Relaxed structures from a DFT study of an O dangling bond (backed by one Si) near the interface of SiO2 on Si(001) (model 2)

They can include metastable forms and reference structures, such as a clean host or a free molecule. Learned potentials proposed many of the starting structures, and made any amorphous part.

A periodic cell (H5O84Si167, charge -1), relaxed in r2SCAN:
256
Lattice="12.1738 0 0 0 12.1738 0 0.0833 -0.0539 29.9199" pbc="T T T"
H 12.159 8.208 0.08
Si 9.098 6.975 0.197
Si 7.035 10.751 0.526
Si 4.074 5.23 0.63
O 7.87 7.934 0.677
Si 0.938 0.408 0.812
O 8.649 5.583 0.898
O 3.834 6.78 1.048
H 3.509 1.225 1.114
Si 10.064 3.01 1.085
Si 11.186 7.769 1.094
Si 4.892 1.761 1.175
Si 0.028 4.099 1.197
O 2.039 11.417 1.155
Si 10.915 11.647 1.268
Si 7.319 8.852 1.935
O 2.978 9.091 1.894
Si 6.137 0.063 2.187
Si 8.735 4.601 2.208
Si 1.123 2.336 2.292
Si 4.716 3.751 2.344
Si 3.532 7.634 2.402
Si 9.915 1.154 2.481
Si 12.053 6.061 2.457
Si 10.993 9.659 2.474
Si 2.511 10.558 2.459
Si 6.724 4.277 3.503
Si 5.583 7.995 3.493
Si 7.917 0.662 3.621
Si 9.029 9.19 3.623
Si 4.356 11.497 3.605
Si 2.95 2.999 3.671
Si 1.79 6.668 3.704
Si 10.268 5.461 3.811
Si 0.634 10.221 3.835
Si 11.642 1.813 3.872
Si 6.122 6.121 4.883
Si 3.672 1.16 4.968
Si 7.301 2.485 4.971
Si 2.389 4.831 5.047
Si 9.633 7.348 5.042
Si 4.934 9.71 5.005
Si 8.483 10.998 5.011
Si 0.044 12.109 5.129
Si 10.965 3.657 5.152
Si 1.219 8.424 5.168
Si 5.484 1.831 6.339
Si 4.287 5.477 6.303
Si 1.892 0.561 6.416
Si 9.103 3.034 6.416
Si 7.848 6.699 6.397
Si 11.496 7.883 6.431
Si 3.101 9.091 6.4
Si 6.698 10.356 6.398
Si 10.328 11.539 6.4
Si 0.612 4.269 6.482
Si 6.091 0.011 7.731
Si 4.878 3.656 7.712
Si 3.677 7.268 7.743
Si 9.732 1.194 7.756
Si 1.246 2.397 7.769
Si 8.494 4.87 7.76
Si 12.138 6.086 7.817
Si 7.274 8.527 7.763
Si 10.931 9.726 7.778
Si 2.48 10.917 7.772
Si 7.916 0.581 9.108
Si 11.579 1.775 9.115
Si 3.064 3.036 9.114
Si 6.684 4.246 9.123
Si 1.83 6.711 9.12
Si 5.461 7.914 9.131
Si 9.103 9.115 9.122
Si 0.616 10.329 9.112
Si 4.29 11.57 9.118
Si 10.313 5.457 9.152
Si 3.664 1.201 10.492
Si 7.285 2.385 10.465
Si 10.94 3.595 10.464
Si 2.439 4.871 10.457
Si 6.096 6.096 10.476
Si 9.722 7.313 10.49
Si 1.221 8.532 10.505
Si 4.868 9.755 10.491
Si 8.522 10.942 10.489
Si 12.191 12.13 10.509
Si 9.114 2.956 11.815
Si 0.598 4.245 11.789
Si 4.271 5.479 11.818
Si 6.694 10.364 11.845
Si 1.855 0.562 11.875
Si 5.482 1.787 11.868
Si 7.907 6.726 11.854
Si 11.541 7.934 11.854
Si 3.04 9.183 11.866
Si 10.36 11.499 11.87
Si 1.245 2.436 13.141
Si 8.498 4.82 13.095
Si 12.12 6.066 13.132
Si 3.685 7.332 13.142
Si 9.709 1.13 13.213
Si 4.901 3.653 13.177
Si 7.348 8.596 13.223
Si 10.976 9.717 13.325
Si 6.033 12.123 13.268
Si 2.427 10.941 13.351
Si 1.799 6.733 14.381
Si 11.595 1.788 14.455
Si 3.079 3.033 14.501
Si 6.739 4.261 14.532
Si 10.269 5.421 14.468
Si 5.514 7.955 14.515
Si 7.87 0.513 14.605
Si 9.133 9.161 14.71
Si 0.595 10.342 14.769
Si 4.265 11.495 14.753
Si 2.54 4.976 15.693
Si 10.967 3.593 15.782
Si 6.348 6.196 15.818
Si 7.4 2.44 15.859
Si 9.4 7.107 15.875
Si 12.144 0.138 16.024
Si 3.664 1.277 15.963
Si 1.156 8.343 15.976
Si 4.858 9.563 16.123
Si 8.486 10.979 16.168
O 7.865 6.646 16.437
Si 0.608 4.475 16.952
Si 4.218 6.025 17.035
Si 11.484 7.282 17.134
Si 5.563 1.979 17.2
Si 9.351 2.601 17.2
Si 10.099 0.269 17.265
Si 1.793 0.901 17.346
Si 3.207 8.216 17.299
O 12.121 5.847 17.601
Si 6.745 9.948 17.554
O 5.307 3.323 18.082
O 6.027 0.837 18.249
H 2.163 11.943 18.234
Si 1.452 2.987 18.513
O 11.335 8.082 18.532
O 9.14 3.378 18.654
Si 4.261 4.392 18.705
O 2.994 8.521 18.902
O 2.882 3.596 19.036
Si 6.02 11.601 19.028
O 9.897 10.156 19.188
O 8.836 7.834 19.423
Si 7.281 8.377 19.36
Si 10.486 11.646 19.425
O 6.253 7.109 19.5
Si 10.243 8.635 19.565
O 4.526 11.372 19.623
O 0.459 2.9 19.787
O 12.057 11.667 19.87
O 4.871 4.926 20.101
Si 8.904 3.211 20.257
O 7.066 11.692 20.265
O 7.894 1.975 20.491
Si 2.937 8.326 20.515
H 7.065 9.193 20.576
O 9.643 0.063 20.678
Si 5.379 6.353 20.664
O 2.325 0.021 20.802
Si 8.112 0.471 21.041
O 10.312 2.881 20.972
O 8.242 4.501 20.982
O 4.07 7.258 20.995
O 1.438 7.917 20.955
O 10.97 8.648 20.993
Si 3.658 11.274 20.984
Si 11.898 2.741 21.214
O 3.254 9.734 21.219
Si 0.752 12.088 21.192
Si 12.196 7.896 21.748
O 0.161 1.294 21.78
O 11.725 6.357 21.809
O 6.314 5.992 21.94
O 4.563 11.729 22.227
O 0.157 3.846 22.283
Si 7.342 4.781 22.325
O 0.657 10.952 22.306
H 7.918 0.36 22.486
O 6.595 3.404 22.749
Si 12.035 5.274 22.964
O 0.106 8.619 23.201
O 8.254 5.223 23.589
Si 12.228 10.198 23.589
O 4.962 1.582 23.735
O 1.165 5.801 23.725
Si 4.597 0.02 23.778
O 10.72 10.753 23.807
O 10.815 5.271 23.999
Si 6.108 2.64 24.106
O 3.14 11.899 24.408
Si 9.431 4.79 24.63
O 5.724 11.406 24.611
O 7.327 1.829 24.818
O 9.527 3.179 24.774
O 8.216 10.623 24.768
O 6.305 8.878 24.924
O 0.976 10.481 24.888
O 3.25 5.251 25.017
O 5.618 6.335 24.971
Si 9.729 11.097 25.045
O 5.524 3.756 25.087
O 9.652 0.537 25.25
Si 1.659 5.382 25.207
Si 6.727 10.382 25.333
Si 8.812 1.909 25.468
Si 4.738 5.076 25.534
Si 2.398 10.984 25.51
O 0.951 3.989 25.597
Si 6.052 7.599 25.869
O 3.334 9.712 25.878
O 9.226 5.501 26.07
O 1.294 6.629 26.196
O 10.313 10.187 26.243
O 2.974 2.539 26.667
O 7.412 7.301 26.698
O 0.439 1.56 26.815
Si 1.48 2.897 26.751
O 4.877 7.917 26.933
O 2.164 11.735 26.907
O 6.676 10.521 26.966
O 8.703 2.205 27.051
O 4.781 5.19 27.142
Si 8.309 6.088 27.27
Si 3.742 8.998 27.283
O 12.038 8.513 27.496
Si 1.106 7.432 27.585
Si 11.162 9.891 27.579
Si 0.921 0.272 27.66
O 7.353 4.901 27.808
O 2.441 8.3 27.933
O 12.031 11.222 27.865
O 5.648 2.93 28.053
O 0.981 3.715 28.104
O 5.521 0.283 28.247
Si 5.821 4.521 28.156
O 4.428 10.047 28.327
Si 5.837 10.864 28.339
O 9.336 0.133 28.485
O 9.196 6.667 28.506
Si 8.871 1.685 28.556
O 0.923 6.302 28.749
O 10.038 9.776 28.777
Si 5.887 1.668 29.007
O 1.276 0.746 29.181
Si 1.285 4.769 29.237
O 7.48 1.684 29.377
O 9.861 2.642 29.405
O 5.489 5.106 29.627
Si 9.416 11.083 29.581
O 2.854 4.703 29.719

A periodic cell (H5O84Si167, charge -1), relaxed in r2SCAN:
256
Lattice="12.1738 0 0 0 12.1738 0 0.0833 -0.0539 29.9199" pbc="T T T"
H 12.138 8.255 0.106
Si 9.1 6.981 0.212
Si 7.059 10.761 0.512
Si 4.01 5.202 0.609
O 7.864 7.95 0.652
Si 0.922 0.407 0.836
O 8.628 5.605 0.928
O 3.732 6.74 1.044
H 3.516 1.204 1.076
Si 10.058 3.024 1.095
Si 11.174 7.792 1.114
Si 4.893 1.748 1.169
O 2.024 11.41 1.164
Si 0.023 4.107 1.252
Si 10.907 11.662 1.288
Si 7.309 8.857 1.919
O 2.954 9.079 1.896
Si 6.138 0.055 2.183
Si 8.719 4.604 2.221
Si 1.113 2.327 2.327
Si 4.685 3.739 2.332
Si 3.496 7.617 2.4
Si 9.901 1.167 2.492
Si 12.032 6.081 2.485
Si 10.967 9.674 2.493
Si 2.495 10.55 2.46
Si 6.697 4.275 3.497
Si 5.564 7.985 3.469
Si 7.904 0.667 3.626
Si 9.004 9.19 3.629
Si 4.346 11.491 3.598
Si 2.938 2.996 3.686
Si 1.77 6.673 3.729
Si 10.246 5.465 3.83
Si 0.619 10.225 3.844
Si 11.621 1.823 3.894
Si 6.104 6.121 4.877
Si 3.663 1.153 4.971
Si 7.279 2.486 4.971
Si 4.92 9.7 4.994
Si 8.465 11 5.015
Si 2.377 4.83 5.059
Si 9.612 7.353 5.052
Si 0.028 12.111 5.137
Si 10.947 3.664 5.169
Si 1.201 8.432 5.184
Si 5.469 1.827 6.344
Si 4.275 5.479 6.307
Si 1.879 0.561 6.419
Si 9.081 3.036 6.42
Si 7.827 6.698 6.399
Si 11.477 7.885 6.44
Si 3.091 9.092 6.402
Si 6.679 10.351 6.396
Si 10.312 11.537 6.404
Si 0.599 4.269 6.492
Si 6.076 0.006 7.732
Si 4.865 3.656 7.713
Si 3.666 7.269 7.746
Si 9.715 1.194 7.757
Si 1.234 2.395 7.773
Si 8.477 4.871 7.764
Si 12.126 6.088 7.822
Si 7.258 8.527 7.765
Si 10.916 9.728 7.784
Si 2.469 10.917 7.775
Si 7.901 0.577 9.108
Si 11.565 1.774 9.114
Si 3.052 3.036 9.115
Si 6.669 4.243 9.126
Si 1.819 6.712 9.123
Si 5.449 7.914 9.135
Si 9.088 9.114 9.125
Si 0.605 10.328 9.114
Si 4.276 11.57 9.122
Si 10.3 5.456 9.153
Si 3.653 1.202 10.494
Si 7.272 2.382 10.465
Si 10.928 3.593 10.463
Si 2.428 4.87 10.458
Si 6.085 6.093 10.476
Si 9.711 7.311 10.49
Si 1.211 8.532 10.507
Si 4.855 9.755 10.492
Si 8.51 10.941 10.491
Si 12.179 12.131 10.508
Si 9.103 2.951 11.812
Si 0.586 4.243 11.788
Si 4.262 5.476 11.816
Si 6.681 10.364 11.845
Si 1.843 0.564 11.874
Si 5.47 1.787 11.87
Si 7.898 6.721 11.852
Si 11.532 7.931 11.854
Si 3.03 9.182 11.868
Si 10.35 11.498 11.87
Si 1.235 2.436 13.144
Si 8.49 4.815 13.092
Si 12.111 6.062 13.132
Si 3.678 7.328 13.138
Si 9.702 1.129 13.213
Si 4.89 3.652 13.18
Si 7.339 8.593 13.216
Si 10.969 9.716 13.321
Si 2.418 10.943 13.348
Si 6.022 12.123 13.266
Si 1.795 6.724 14.375
Si 11.587 1.788 14.459
Si 3.068 3.033 14.505
Si 6.732 4.258 14.53
Si 10.26 5.412 14.468
Si 5.507 7.952 14.508
Si 7.861 0.511 14.599
Si 9.125 9.155 14.699
Si 0.589 10.342 14.765
Si 4.253 11.498 14.751
Si 2.526 4.972 15.702
Si 10.96 3.59 15.793
Si 6.342 6.195 15.813
Si 7.394 2.436 15.855
Si 9.393 7.103 15.864
Si 12.139 0.135 16.025
Si 3.652 1.278 15.967
Si 1.16 8.341 15.959
Si 4.851 9.564 16.11
Si 8.477 10.971 16.152
O 7.858 6.646 16.432
Si 0.594 4.481 16.974
Si 4.214 6.025 17.031
Si 11.484 7.292 17.105
Si 5.558 1.978 17.195
Si 9.342 2.586 17.202
Si 10.087 0.251 17.254
Si 3.208 8.219 17.288
Si 1.781 0.909 17.354
Si 6.739 9.947 17.536
O 12.107 5.86 17.61
O 5.31 3.324 18.075
O 6.026 0.84 18.248
H 2.16 11.95 18.237
Si 1.448 2.995 18.537
O 11.34 8.147 18.47
O 9.136 3.35 18.664
Si 4.267 4.393 18.701
O 3.009 8.535 18.891
O 2.889 3.598 19.037
Si 6.025 11.598 19.016
O 9.871 10.149 19.246
O 8.84 7.805 19.346
Si 7.291 8.367 19.321
Si 10.475 11.641 19.415
O 6.254 7.107 19.476
Si 10.237 8.615 19.533
O 4.531 11.36 19.606
O 0.492 2.913 19.841
O 12.058 11.678 19.82
O 4.885 4.922 20.097
O 7.077 11.69 20.249
Si 8.91 3.201 20.27
O 7.888 1.98 20.532
Si 2.948 8.326 20.501
H 7.111 9.176 20.548
Si 5.39 6.354 20.648
O 9.652 0.088 20.666
O 2.329 0.005 20.796
O 1.448 7.905 20.923
Si 8.116 0.462 21.042
O 10.323 2.876 20.979
O 8.261 4.504 20.985
O 4.078 7.255 20.981
O 10.952 8.531 20.961
Si 3.67 11.266 20.972
Si 11.902 2.709 21.247
O 3.269 9.727 21.22
Si 0.749 12.054 21.157
Si 12.207 7.833 21.713
O 0.154 1.245 21.78
O 11.812 6.273 21.795
O 6.33 6.007 21.925
O 0.632 10.867 22.211
O 4.596 11.739 22.195
Si 7.358 4.799 22.319
O 0.142 3.771 22.371
H 7.922 0.32 22.485
O 6.597 3.432 22.755
Si 12.059 5.231 22.997
O 0.085 8.555 23.164
Si 12.235 10.141 23.528
O 8.268 5.245 23.586
O 4.989 1.573 23.746
Si 4.645 -0.001 23.754
O 1.182 5.729 23.788
O 10.749 10.735 23.777
O 10.831 5.308 24.023
Si 6.128 2.647 24.103
O 3.195 11.872 24.387
Si 9.441 4.803 24.626
O 5.801 11.4 24.564
O 9.561 3.193 24.732
O 7.354 1.863 24.821
O 1.043 10.403 24.774
O 8.299 10.611 24.816
O 6.381 8.884 24.911
O 3.288 5.264 25.05
O 5.686 6.351 24.956
Si 9.811 11.122 25.048
O 5.497 3.745 25.087
O 9.685 0.566 25.176
Si 1.697 5.342 25.264
Si 6.794 10.391 25.328
Si 8.857 1.925 25.445
Si 4.796 5.119 25.52
Si 2.416 10.935 25.459
O 1.129 3.859 25.613
O 3.379 9.682 25.841
Si 6.121 7.618 25.864
O 9.23 5.464 26.088
O 1.273 6.535 26.284
O 10.469 10.302 26.257
O 7.463 7.294 26.704
O 2.099 11.668 26.82
O 12.141 1.594 26.913
Si 1.055 2.848 26.904
O 4.946 7.931 26.922
O 8.754 2.233 27.026
O 6.699 10.536 26.955
O 4.798 5.2 27.128
O 2.277 1.888 27.249
Si 8.331 6.069 27.292
Si 3.791 8.999 27.256
O 12.135 8.598 27.501
Si 1.09 0.52 27.633
Si 1.134 7.462 27.621
Si 11.319 10.038 27.614
O 7.351 4.897 27.834
O 2.522 8.256 27.909
O 12.168 11.34 27.958
O 5.576 2.942 28.051
O 0.727 3.921 28.079
O 5.553 0.302 28.229
Si 5.814 4.53 28.17
O 4.451 10.066 28.298
Si 5.863 10.879 28.328
O 9.323 0.161 28.485
Si 8.901 1.721 28.538
O 9.222 6.637 28.526
O 0.931 6.398 28.846
O 10.128 9.835 28.759
Si 5.899 1.685 29.005
O 1.269 0.837 29.261
O 7.492 1.77 29.334
Si 1.218 4.84 29.285
O 9.879 2.672 29.408
O 2.818 4.663 29.64
O 5.447 5.117 29.627
Si 9.456 11.106 29.564

A periodic cell (H5O84Si167, charge -1), relaxed in r2SCAN:
256
Lattice="12.1738 0 0 0 12.1738 0 0.0833 -0.0539 29.9199" pbc="T T T"
O 2.771 4.987 -0.002
H 12.171 8.182 0.064
Si 9.078 6.963 0.18
Si 7.054 10.749 0.534
Si 4.175 5.303 0.719
O 7.876 7.956 0.661
Si 0.976 0.443 0.778
O 8.623 5.605 0.939
Si 10.076 3.039 1.063
Si 0.043 4.119 1.148
O 4.092 6.874 1.109
Si 11.179 7.773 1.07
O 2.066 11.444 1.134
H 3.532 1.229 1.171
Si 4.918 1.76 1.214
Si 10.949 11.692 1.276
Si 7.351 8.861 1.942
O 3.022 9.125 1.889
Si 6.165 0.06 2.204
Si 8.754 4.608 2.226
Si 1.152 2.37 2.266
Si 4.757 3.757 2.383
Si 12.074 6.074 2.43
Si 3.611 7.693 2.431
Si 11.023 9.677 2.448
Si 2.538 10.589 2.445
Si 9.943 1.193 2.48
Si 6.759 4.28 3.535
Si 5.634 8.041 3.547
Si 7.949 0.675 3.624
Si 9.068 9.203 3.615
Si 4.377 11.514 3.616
Si 2.969 3.016 3.677
Si 1.828 6.684 3.665
Si 10.305 5.469 3.809
Si 0.661 10.237 3.817
Si 11.677 1.843 3.86
Si 6.153 6.137 4.9
Si 3.69 1.176 4.974
Si 7.331 2.488 4.989
Si 2.411 4.856 5.039
Si 9.669 7.36 5.035
Si 4.962 9.746 5.037
Si 8.515 11.008 5.009
Si 1.251 8.435 5.145
Si 0.068 12.126 5.112
Si 10.998 3.673 5.155
Si 5.504 1.843 6.346
Si 4.308 5.492 6.305
Si 1.909 0.572 6.415
Si 9.136 3.044 6.421
Si 7.884 6.714 6.4
Si 11.53 7.897 6.421
Si 3.119 9.103 6.402
Si 6.732 10.384 6.413
Si 10.358 11.554 6.394
Si 0.641 4.288 6.483
Si 6.113 0.03 7.744
Si 4.896 3.67 7.714
Si 3.695 7.281 7.745
Si 9.757 1.202 7.759
Si 1.267 2.41 7.767
Si 8.52 4.882 7.762
Si 12.161 6.101 7.817
Si 7.299 8.541 7.764
Si 10.957 9.738 7.77
Si 2.494 10.927 7.773
Si 7.939 0.597 9.114
Si 11.601 1.787 9.116
Si 3.083 3.044 9.114
Si 6.704 4.259 9.123
Si 1.849 6.722 9.123
Si 5.482 7.926 9.13
Si 9.127 9.128 9.12
Si 0.633 10.339 9.114
Si 4.306 11.579 9.119
Si 10.335 5.47 9.153
Si 3.678 1.209 10.494
Si 7.302 2.399 10.468
Si 10.955 3.604 10.463
Si 2.453 4.878 10.458
Si 6.111 6.106 10.475
Si 9.736 7.323 10.49
Si 1.235 8.541 10.507
Si 4.882 9.764 10.491
Si 8.539 10.952 10.489
Si 0.031 12.14 10.51
Si 9.128 2.966 11.817
Si 0.61 4.252 11.788
Si 4.285 5.486 11.816
Si 6.708 10.372 11.845
Si 1.867 0.57 11.877
Si 5.496 1.794 11.868
Si 7.92 6.735 11.855
Si 11.553 7.943 11.855
Si 3.053 9.191 11.866
Si 10.372 11.509 11.872
Si 1.248 2.442 13.143
Si 8.505 4.826 13.097
Si 12.127 6.07 13.128
Si 3.694 7.338 13.139
Si 9.715 1.138 13.215
Si 4.91 3.658 13.176
Si 7.357 8.604 13.226
Si 10.983 9.724 13.325
Si 6.043 12.129 13.268
Si 2.435 10.946 13.351
Si 1.805 6.736 14.373
Si 11.597 1.797 14.46
Si 3.085 3.035 14.495
Si 6.745 4.261 14.534
Si 10.275 5.428 14.467
Si 5.52 7.958 14.514
Si 7.877 0.517 14.608
Si 9.14 9.17 14.714
Si 0.599 10.349 14.768
Si 4.272 11.495 14.752
Si 2.545 4.978 15.684
Si 10.96 3.6 15.787
Si 6.354 6.198 15.816
Si 7.398 2.438 15.867
Si 9.404 7.112 15.873
Si 12.141 0.143 16.026
Si 3.662 1.277 15.956
Si 1.155 8.344 15.966
Si 4.858 9.562 16.124
Si 8.489 10.986 16.175
O 7.87 6.649 16.434
Si 0.612 4.479 16.941
Si 4.222 6.02 17.029
Si 11.487 7.283 17.131
Si 5.553 1.972 17.201
Si 9.341 2.613 17.215
Si 10.098 0.285 17.276
Si 1.792 0.902 17.342
Si 3.201 8.205 17.286
O 12.132 5.85 17.594
Si 6.744 9.941 17.554
O 5.296 3.318 18.077
H 2.158 11.947 18.234
O 5.987 0.826 18.257
Si 1.444 2.988 18.501
O 11.331 8.074 18.532
O 9.111 3.386 18.668
Si 4.252 4.388 18.702
O 2.957 8.481 18.887
O 2.87 3.596 19.035
Si 5.993 11.582 19.025
O 9.89 10.16 19.142
O 8.83 7.837 19.423
Si 7.272 8.371 19.372
Si 10.474 11.645 19.432
O 6.245 7.105 19.525
Si 10.234 8.646 19.549
O 4.496 11.318 19.6
O 0.429 2.899 19.759
O 12.04 11.658 19.899
O 4.861 4.917 20.097
Si 8.871 3.202 20.273
O 7.029 11.679 20.27
O 7.877 1.95 20.485
Si 2.89 8.281 20.499
H 7.062 9.196 20.582
O 9.614 0.029 20.688
Si 5.359 6.341 20.679
O 2.315 0.013 20.807
O 1.397 7.838 20.932
Si 8.084 0.448 21.043
O 10.291 2.872 20.971
O 8.191 4.465 21.023
O 4.042 7.242 20.987
O 10.966 8.703 20.974
Si 3.624 11.226 20.962
Si 11.88 2.751 21.194
O 3.16 9.704 21.189
Si 0.743 12.095 21.21
Si 12.154 7.889 21.724
O 0.164 1.317 21.776
O 11.588 6.376 21.77
O 6.272 5.968 21.962
O 0.143 3.881 22.24
O 4.559 11.622 22.2
Si 7.269 4.736 22.361
O 0.652 10.991 22.356
H 7.889 0.34 22.489
O 6.513 3.356 22.758
Si 11.94 5.293 22.915
O 0.105 8.614 23.172
O 8.18 5.159 23.63
Si 12.218 10.179 23.601
O 4.952 1.455 23.721
O 1.041 5.903 23.663
O 10.702 10.707 23.82
Si 4.616 12.063 23.754
O 10.74 5.214 23.964
Si 6.032 2.581 24.118
O 3.159 11.787 24.404
Si 9.379 4.712 24.632
O 5.726 11.239 24.57
O 9.5 3.094 24.731
O 8.188 10.434 24.743
O 7.269 1.782 24.82
O 6.221 8.685 24.948
O 0.97 10.427 24.915
Si 9.662 11.014 25.028
O 5.416 3.637 25.111
O 3.111 5.585 25.082
O 5.474 6.049 25.146
O 9.546 0.451 25.236
Si 1.525 5.645 25.177
Si 6.693 10.183 25.314
Si 8.753 1.852 25.446
Si 2.422 10.874 25.51
O 0.845 4.251 25.693
Si 4.358 4.736 25.715
Si 5.951 7.362 25.883
O 3.334 9.599 25.897
O 9.217 5.378 26.098
O 1.077 6.903 26.106
O 3.224 3.326 26.158
O 10.272 10.171 26.258
Si 1.708 3.2 26.619
O 0.976 1.708 26.682
O 7.375 7.181 26.675
O 6.665 10.434 26.942
O 2.252 11.67 26.908
O 8.694 2.195 27.028
O 4.889 7.833 27.027
O 4.643 5.111 27.295
Si 8.266 5.989 27.264
Si 3.772 8.926 27.32
Si 1.064 0.355 27.587
Si 1.07 7.54 27.586
O 12.104 8.714 27.597
Si 11.185 10.053 27.57
O 11.993 11.472 27.668
O 7.313 4.796 27.81
O 2.46 8.27 27.996
O 5.555 2.867 28.089
O 1.461 3.713 28.142
Si 5.778 4.466 28.195
O 5.582 0.241 28.262
O 4.438 10.027 28.332
Si 5.866 10.807 28.324
O 9.321 0.182 28.512
Si 8.86 1.732 28.548
O 9.152 6.595 28.504
O 0.88 6.294 28.638
O 10.12 9.898 28.807
Si 5.899 1.63 29.042
O 1.337 0.779 29.137
Si 1.372 4.849 29.249
O 7.486 1.751 29.395
O 9.867 2.694 29.376
Si 9.425 11.152 29.62
O 5.553 5.04 29.694
